Relaxed structures: amorphous Zn52Ga38Si10 oxide

A learned potential made each cell by melting and quenching, and DFT then relaxed it at 0 K.

A cell of the glass, with its volume free (Ga16O54Si4Zn22), relaxed in r2SCAN+rVV10:
96
Lattice="10.5116 0 0 0 10.5116 0 0 0 10.5116" pbc="T T T"
Ga 3.963 7.378 0.084
Zn 8.535 4.902 0.205
Ga 4.359 0.016 0.268
O 5.288 6.081 0.292
O 4.076 3.338 0.383
O 0.003 0.707 0.706
Ga 1.061 6.553 0.686
O 4.991 8.814 0.732
Ga 1.031 9.63 0.75
O 5.803 0.941 0.937
Si 2.786 4.097 0.965
O 2.654 0.062 1.064
O 1.557 3.057 1.349
O 2.642 7.444 1.33
O 7.274 7.505 1.614
Zn 8.76 8.693 1.806
Zn 6.341 5.85 2.011
O 8.143 2.161 2.228
O 0.154 8.796 2.172
O 3.194 4.935 2.323
O 8.632 4.852 2.313
Zn 6.747 0.622 2.549
Zn 2.335 1.36 2.466
O 0.742 6.104 2.507
Zn 5.613 8.412 2.541
Zn 9.756 0.966 2.569
O 6.236 3.992 2.682
Si 7.793 3.591 2.931
Ga 2.521 6.691 3.081
O 8.359 10.147 3.131
Zn 9.543 6.359 3.401
Zn 4.519 4.078 3.52
O 5.291 6.695 3.474
O 0.862 0.756 3.635
O 3.187 2.583 3.634
Zn 1.768 4.053 3.724
O 5.537 10.004 3.666
O 2.717 8.394 3.91
Zn 0.992 9.322 3.89
O 8.026 7.458 4.296
O 0.244 3.321 4.531
O 8.003 3.483 4.585
O 2.515 5.665 4.7
Ga 8.457 9.201 4.764
Ga 6.418 6.78 4.976
Si 5.739 10.405 5.247
O 5.76 1.524 5.301
O 10.134 6.023 5.273
Zn 0.766 1.692 5.4
Zn 3.841 2.16 5.419
O 10.186 9.342 5.378
O 4.777 3.923 5.465
Ga 9.545 4.283 5.467
Ga 3.505 8.262 5.561
Ga 6.508 3.297 5.837
O 7.089 9.754 5.844
Ga 1.322 6.19 6.013
O 6.845 5.359 6.089
O 4.962 7.268 6.125
O 4.428 9.853 6.112
O 2.408 1.598 6.443
O 1.962 7.864 6.525
Zn 4.741 5.459 6.726
O 9.84 1.362 6.808
Ga 10.307 10.1 7.069
O 9.333 4.155 7.268
O 7.087 3.028 7.549
O 1.486 5.235 7.561
Zn 7.576 5.065 7.861
Ga 8.807 2.377 8.001
O 9.056 9.113 7.99
Zn 4.866 9.236 8.01
Ga 2.509 0.984 8.162
O 1.272 10.12 8.162
O 4.534 4.511 8.333
Zn 1.954 8.287 8.422
Zn 2.691 4.138 8.565
Zn 0.04 4.737 8.688
O 3.757 7.817 8.845
O 6.546 9.154 8.883
O 4.032 0.294 8.963
O 8.047 0.926 9.093
O 1.856 2.438 9.101
Si 8.011 9.811 9.064
O 7.812 6.351 9.216
Zn 9.433 7.567 9.386
O 9.671 3.142 9.631
Ga 5.299 4.395 9.987
O 0.84 8.168 10.053
O 10.129 5.88 10.231
Zn 6.699 7.648 10.228
O 6.997 3.814 10.298
Ga 0.578 2.25 10.428
O 2.233 5.18 10.381
O 8.58 9.136 10.432
Zn 7.072 1.942 10.473

A cell of the glass, with its volume free (Ga16O56Si5Zn22), relaxed in r2SCAN+rVV10:
99
Lattice="10.5578 0 0 0 10.5578 0 0 0 10.5578" pbc="T T T"
Ga 5.271 8.893 0.008
O 5.761 1.989 0.315
O 0.149 6.616 0.399
O 1.515 4.389 0.552
Ga 4.344 3.033 0.732
O 7.271 5.583 0.725
Si 1.644 6.01 0.67
Ga 9.748 8.254 0.708
O 4.76 4.904 0.828
Zn 9.292 5.342 0.803
Zn 2.546 9.196 0.845
Ga 7.038 0.888 0.949
O 6.51 9.662 1.242
O 4.192 8.399 1.442
O 10.464 2.051 1.545
Zn 0.331 0.216 1.63
O 2.988 2.316 1.73
Zn 4.234 6.515 1.902
Ga 1.322 3.2 2.012
O 8.717 7.13 2.076
Zn 8.63 3.172 2.204
O 2.271 6.326 2.151
O 9.711 9.395 2.182
O 2.069 10.352 2.387
O 7.667 1.577 2.496
O 10.101 4.531 2.522
Ga 7.264 6.018 2.679
Ga 5.796 8.948 2.838
O 5.783 7.061 3.028
Zn 3.607 0.953 3.14
O 7.319 4.267 3.224
Ga 8.964 8.274 3.567
O 4.755 10.054 3.794
O 1.486 3.213 3.882
Zn 1.257 9.664 3.953
Zn 8.066 0.662 4.071
Zn 2.217 6.283 4.077
O 7.433 9.278 4.105
O 4.39 2.444 4.187
Ga 9.778 5.239 4.184
Zn 6.164 3.211 4.384
O 8.43 6.499 4.462
O 9.945 0.865 4.664
O 2.297 8.081 4.765
O 10.292 8.771 4.806
O 3.465 5.118 4.934
Ga 0.14 2.465 4.976
Ga 3.008 3.195 5.095
O 2.402 0.231 5.216
Zn 3.746 9.256 5.239
O 0.595 6.026 5.265
O 7.136 1.789 5.412
O 9.617 3.867 5.446
O 6 4.872 5.772
Zn 6.802 9.148 5.949
Ga 0.853 7.752 6.034
Zn 7.569 5.847 6.086
Si 4.469 5.051 6.243
Zn 9.753 10.132 6.221
O 1.552 2.411 6.286
Si 1.978 0.845 6.657
O 4.977 9.184 6.702
O 3.954 3.621 6.817
Zn 10.519 4.819 6.903
Si 7.369 1.495 6.986
O 7.244 7.553 7.057
O 7.975 10.468 7.052
O 0.73 0.055 7.311
O 10.071 8.256 7.348
O 4.214 6.228 7.355
O 2.04 8.003 7.533
O 3.215 0.856 7.687
O 8.83 5.493 7.728
O 5.92 1.405 7.778
O 8.394 2.431 7.774
O 1.423 5.042 8.05
Zn 5.53 7.603 7.969
Ga 4.776 10.452 8.112
Ga 8.754 7.297 8.161
Ga 2.575 6.448 8.302
Zn 4.985 3.012 8.373
Zn 0.869 9.14 8.65
Zn 7.997 3.987 8.787
O 6.121 9.445 9.007
O 6.132 4.53 9.069
Zn 7.987 9.963 9.058
Zn 1.758 3.615 9.224
O 0.903 1.887 9.451
O 3.524 2.883 9.613
Zn 2.644 1.065 9.699
O 8.668 8.235 9.74
O 3.761 10.025 9.839
O 5.522 7.02 9.886
O 2.657 6.641 10.13
O 8.53 0.714 10.334
Ga 9.837 2.034 10.251
O 8.996 3.657 10.427
Si 5.939 5.501 10.368
O 0.752 9.341 10.551

A cell of the glass, with its volume free (Ga16O54Si4Zn22), relaxed in r2SCAN+rVV10:
96
Lattice="10.5527 0 0 0 10.5527 0 0 0 10.5527" pbc="T T T"
O 7.347 2.898 0.01
O 3.527 3.713 0.047
O 4.682 0.728 0.185
O 0.176 7.502 0.212
O 8.823 4.927 0.281
Zn 5.8 6.842 0.283
O 0.016 10.426 0.293
O 2.799 8.862 0.65
Ga 9.155 6.734 0.656
Ga 6.254 1.464 0.916
Si 8.552 3.493 1.03
O 9.671 2.362 1.125
O 1.843 1.769 1.186
Ga 1.692 7.439 1.285
O 5.956 8.786 1.252
Zn 8.931 0.419 1.433
Ga 4.529 4.215 1.539
Zn 4.233 9.786 1.466
O 5.498 5.764 1.833
O 5.388 2.709 1.987
Zn 1.076 10.508 2.059
O 1.541 5.992 2.433
O 7.116 0.824 2.518
O 8.01 3.82 2.54
O 8.96 6.784 2.495
Zn 1.538 2.81 2.843
O 1.369 8.63 2.764
O 3.277 4.153 2.93
O 9.688 10.187 3
Zn 6.31 9.716 3.118
Zn 10.075 8.24 3.25
O 4.284 9.967 3.418
Zn 6.688 2.584 3.497
Ga 8.364 5.356 3.503
Si 2.675 5.56 3.486
Ga 5.596 6.547 3.536
O 1.954 1.005 3.67
O 3.748 6.816 3.717
O 0.24 3.649 4.002
O 6.504 8.046 3.966
Zn 2.903 8.694 4.001
Zn 3.873 1.095 4.367
O 6.709 5.368 4.45
Zn 8.998 10.351 4.787
O 5.381 2.103 4.872
O 2.213 5.231 4.999
O 9.202 5.545 5.147
O 9.569 8.397 5.142
Zn 9.738 2.554 5.152
Ga 1.355 0.429 5.316
O 7.941 3.134 5.444
Ga 0.409 4.978 5.415
Zn 7.713 7.964 5.401
O 1.767 9.17 5.595
O 7.289 10.1 5.681
O 10.224 0.859 5.819
O 2.784 1.245 6.231
Ga 7.684 5.071 6.232
Ga 6.399 2.544 6.272
Ga 0.359 8.234 6.446
Zn 2.607 6.249 6.679
O 0.755 6.448 6.687
O 0.451 3.606 6.813
O 4.394 6.565 6.95
O 7.3 6.857 6.961
O 4.963 9.866 7.006
O 6.208 4.156 7.139
Si 6.521 10.33 7.084
Zn 2.269 2.733 7.355
Zn 5.544 7.948 7.454
O 6.71 1.324 7.636
Zn 3.133 10.489 7.683
O 3.107 4.446 7.923
O 8.813 4.639 7.938
Ga 4.869 5.102 7.965
O 10.026 8.739 7.958
Si 10.173 3.763 8.238
Zn 8.48 7.737 8.246
O 7.185 9.377 8.243
O 2.234 8.948 8.415
O 9.758 2.261 8.741
O 2.36 1.508 8.926
Zn 8.081 1.484 9.085
Zn 7.437 4.645 9.323
O 0.644 4.281 9.388
O 5.145 8.148 9.394
Zn 0.489 9.126 9.537
Ga 2.361 4.811 9.636
O 5.713 5.33 9.565
Ga 3.317 8.11 9.596
O 7.826 7.523 10.143
Ga 6.716 9.17 10.135
Zn 0.449 1.681 10.239
O 2.76 6.455 10.294
O 7.503 0.284 10.479
Ga 3.23 1.849 10.525

A cell of the glass, with its volume free (Ga16O54Si4Zn22), relaxed in r2SCAN+rVV10:
96
Lattice="10.4353 0 0 0 10.4353 0 0 0 10.4353" pbc="T T T"
Zn 7.447 5.179 0.062
O 6.283 0.303 0.25
O 8.812 1.323 0.231
Ga 7.989 10.077 0.209
O 5.281 7.975 0.452
O 1.622 2.314 0.576
O 4.793 2.619 0.787
Ga 0.212 1.12 0.931
Zn 3.3 1.332 0.913
O 5.529 5.478 0.892
O 2.85 5.071 0.982
Zn 10.179 5.984 1.056
Zn 6.537 1.981 1.474
O 8.2 6.369 1.486
O 8.759 9.084 1.533
O 1.198 9.93 1.463
Ga 1.659 3.844 1.614
O 7.684 3.638 1.691
Ga 4.36 4.239 1.697
Zn 4.708 7.183 2.092
O 0.025 4.35 2.25
O 0.611 6.999 2.388
Ga 7.723 7.915 2.543
O 10.127 1.594 2.634
Ga 7.062 5.158 2.728
Zn 0.045 8.84 2.651
O 3.451 0.723 2.85
O 3.009 3.327 2.904
Ga 8.979 3.015 2.978
O 7.353 1.459 3.136
Zn 2.643 9.404 3.13
O 6.344 6.841 3.241
O 5.445 4.298 3.301
O 3.56 7.775 3.473
O 6.584 9.336 3.452
Ga 10.211 5.917 3.623
Si 3.098 1.972 3.812
O 8.544 4.952 3.873
O 9.088 7.682 4.025
Si 7.222 0.226 4.153
O 1.049 9.617 4.243
Zn 0.006 1.032 4.584
O 1.738 1.996 4.666
Zn 5.848 8.018 4.744
O 8.727 10.131 4.706
O 9.177 2.621 4.927
O 4.235 2.218 5.006
Ga 4.978 3.999 5.054
O 0.572 5.259 5.127
Zn 3.175 6.761 5.107
Zn 1.712 3.791 5.422
Si 8.865 8.598 5.381
O 6.48 0.695 5.52
Zn 9.221 4.448 5.631
O 3.431 4.867 5.659
Zn 7.582 2.3 5.986
O 7.45 8.211 6.047
O 6.478 3.921 6.099
O 4.83 7.38 6.141
Ga 1.334 9.454 6.081
O 2.188 7.833 6.522
O 9.984 8.577 6.539
O 3.168 10.172 6.591
O 0.444 0.584 6.679
Ga 3.641 1.513 6.727
O 2.358 2.766 7.246
Ga 3.948 8.532 7.257
O 8.905 5.066 7.358
Zn 6.32 0.464 7.481
O 8.104 1.271 7.727
Zn 3.051 4.537 7.713
Zn 6.706 4.903 7.706
O 4.975 1.763 7.939
Zn 6.954 7.999 7.862
Zn 9.542 10.222 7.856
O 1.178 5.192 8.044
Zn 1.018 1.779 8.188
O 5.494 9.313 8.203
Zn 1.776 7.003 8.258
Si 10.094 4.78 8.421
O 4.607 4.799 8.699
O 10.093 3.183 8.803
O 3.598 7.481 8.822
O 6.716 6.434 8.908
O 8.325 9.099 9.048
Ga 8.446 2.368 9.179
Zn 5.176 3.038 9.34
O 7.131 3.619 9.298
O 0.498 0.357 9.435
Zn 9.383 7.617 9.506
O 0.825 7.926 9.633
O 9.572 5.672 9.713
Ga 4.925 6.42 9.7
Ga 5.008 9.545 10.023
Ga 1.635 9.466 10.146
O 3.322 10.248 10.126

A cell of the glass, with its volume free (Ga16O54Si4Zn22), relaxed in r2SCAN+rVV10:
96
Lattice="10.4901 0 0 0 10.4901 0 0 0 10.4901" pbc="T T T"
Ga 2.61 7.495 0.089
O 3.293 9.19 0.054
O 9.743 4.861 0.25
Ga 8.245 6.009 0.329
Zn 5.252 9.261 0.446
O 8.485 9.761 0.362
Zn 8.522 1.251 0.845
Zn 3.331 3.238 0.864
O 6.735 5.069 1.031
Zn 2.887 0.2 1.237
Zn 5.438 6.531 1.154
O 0.696 8.779 1.174
O 3.516 6.549 1.438
Zn 5.804 1.976 1.556
O 1.482 3.118 1.628
O 4.886 0.299 1.726
Ga 0.205 4.426 1.742
O 8.569 7.032 2.056
O 4.508 3.17 2.339
O 0.989 6.022 2.27
O 5.806 8.27 2.314
O 7.495 2.296 2.456
Ga 0.258 9.84 2.515
Zn 7.52 4.28 2.66
O 9.852 0.935 2.789
Ga 7.591 8.333 2.848
O 1.946 0.132 2.903
Ga 2.608 6.309 3.015
O 9.409 4.324 3.073
Zn 1.221 1.972 3.185
Ga 5.447 9.921 3.241
Zn 9.97 6.595 3.368
O 7.326 10.159 3.429
Ga 8.293 1.266 3.73
O 6.157 5.227 3.79
Ga 4.719 4.017 3.909
O 10.284 8.644 3.913
O 3.27 5.093 4.318
O 2.667 7.574 4.349
Zn 2.614 9.478 4.385
O 4.383 10.064 4.647
O 7.38 7.831 4.694
Zn 10.093 3.76 4.827
O 1.081 2.574 4.958
O 0.024 5.695 5.053
O 8.438 2.479 5.2
Ga 6.411 6.341 5.245
O 5.295 3.043 5.347
Si 10.378 9.216 5.451
Ga 3.298 6.386 5.727
O 9.04 10.09 5.695
O 1.258 10.015 5.766
Zn 7.032 3.598 6.148
Ga 7.441 9.08 6.075
O 7.593 5.407 6.294
O 4.968 6.875 6.292
O 6.54 0.138 6.419
Zn 1.645 1.484 6.407
Si 0.309 6.401 6.456
O 10.227 7.945 6.455
Zn 4.629 10.308 6.523
Zn 8.241 1.204 6.578
O 1.865 6.594 6.871
Ga 4.496 2.901 7.008
O 3.505 1.374 7.192
O 3.642 4.493 7.38
O 9.969 5.682 7.648
O 7.325 8.008 7.568
O 3.552 9.097 7.678
O 6.173 2.941 7.9
Ga 8.167 6.333 7.862
O 0.609 1.801 8.002
Zn 1.723 8.563 7.971
Zn 4.93 7.704 8.257
O 8.571 0.878 8.372
Zn 6.654 1.223 8.824
O 0.196 9.775 8.785
Si 10.121 0.827 8.859
Si 3.392 4.91 8.935
Zn 3.679 0.182 9.012
O 7.5 5.222 9.134
O 3.543 6.504 9.147
O 5.656 10.194 9.206
Zn 0.39 5.621 9.38
O 1.94 4.389 9.502
O 1.083 7.435 9.531
Zn 7.355 8.863 9.467
O 8.851 7.349 9.637
Ga 6.366 3.948 9.733
Zn 1.324 2.527 9.841
O 4.483 4.126 9.907
O 5.897 7.607 10.033
Ga 10.058 8.672 10.237
O 2.968 1.529 10.298
O 10.206 1.483 10.357
O 6.881 2.308 10.446

A cell of the glass, with its volume free (Ga16O54Si4Zn22), relaxed in r2SCAN+rVV10:
96
Lattice="10.5294 0 0 0 10.5294 0 0 0 10.5294" pbc="T T T"
O 5.049 0.824 0.106
O 4.882 3.778 0.121
O 3.05 8.887 0.09
Si 6.427 0.058 0.429
Zn 8.813 2.044 0.539
Ga 10.202 4.43 0.637
O 8.431 3.843 0.814
Zn 10.142 9.714 1.011
Zn 4.743 5.454 1.115
O 2.468 1.887 1.177
Zn 4.393 2.218 1.237
Zn 1.9 6.629 1.247
Ga 6.994 7.754 1.152
O 5.914 9.225 1.196
O 7.409 0.974 1.347
O 10.433 6.261 1.339
O 8.575 8.598 1.84
Zn 3.933 8.942 1.771
Ga 2.055 3.469 2.148
O 3.044 5.082 2.118
O 6.24 6.406 2.224
O 0.277 3.831 2.317
O 0.668 9.973 2.597
Zn 2.029 0.786 2.805
O 2.645 7.614 2.815
Zn 6.688 1.799 2.919
O 5.097 2.823 2.918
O 3.719 10.388 2.982
Zn 10.299 5.58 3.229
Ga 8.856 8.485 3.645
O 2.393 2.49 3.739
Ga 1.31 8.614 3.677
Si 6.607 6.221 3.811
O 7.552 4.897 3.97
Zn 3.287 6 3.982
O 10.382 7.491 3.989
O 6.38 0.178 4.105
O 8.1 2.292 4.292
O 7.43 7.515 4.379
Ga 4.615 10.461 4.547
Ga 4.282 2.954 4.592
O 5.243 6.211 4.693
O 0.193 4.906 4.911
Si 7.499 3.656 5.038
O 9.051 9.797 4.984
Ga 7.803 0.627 5.157
Zn 1.352 3.346 5.172
O 3.267 4.354 5.248
O 1.68 9.514 5.281
O 5.98 3.304 5.507
O 4.45 8.908 5.475
O 4.02 1.358 5.65
O 2.367 6.778 5.741
Zn 0.452 0.268 5.992
Zn 5.766 7.645 6.037
O 0.326 2.084 6.186
Ga 0.65 6.088 6.2
Ga 2.884 8.487 6.306
O 8.27 3.936 6.424
Zn 8.875 8.585 6.615
Zn 3.78 5.485 6.7
O 7.402 0.72 6.952
O 10.282 7.374 7.159
Zn 9.947 3.371 7.304
O 7.085 8.278 7.347
O 0.974 4.649 7.385
Ga 3.989 1.317 7.493
Zn 7.059 2.666 7.46
O 10.06 9.998 7.605
O 4.537 7.043 7.653
Ga 6.493 9.949 7.945
O 4.708 10.186 8.007
O 2.355 8.621 8.06
O 5.259 2.482 8.25
Ga 0.553 8.616 8.342
O 3.581 4.462 8.415
O 2.547 1.21 8.626
O 6.309 4.776 8.644
Zn 9.133 0.69 8.744
O 8.666 2.581 8.723
Zn 6.229 6.785 8.821
Si 4.973 3.892 9.044
Ga 1.781 4.813 9
Ga 3.495 7.55 9.329
Zn 8.001 4.388 9.509
O 9.734 5.325 9.452
O 7.308 10.255 9.602
Zn 3.538 10.439 9.7
O 2.085 6.415 9.842
O 10.418 8.488 10.029
Zn 1.368 1.748 10.055
O 7.695 7.066 10.152
O 1.173 3.676 10.279
Ga 9.532 6.932 10.308
O 4.948 6.897 10.366
O 10.187 0.85 10.484
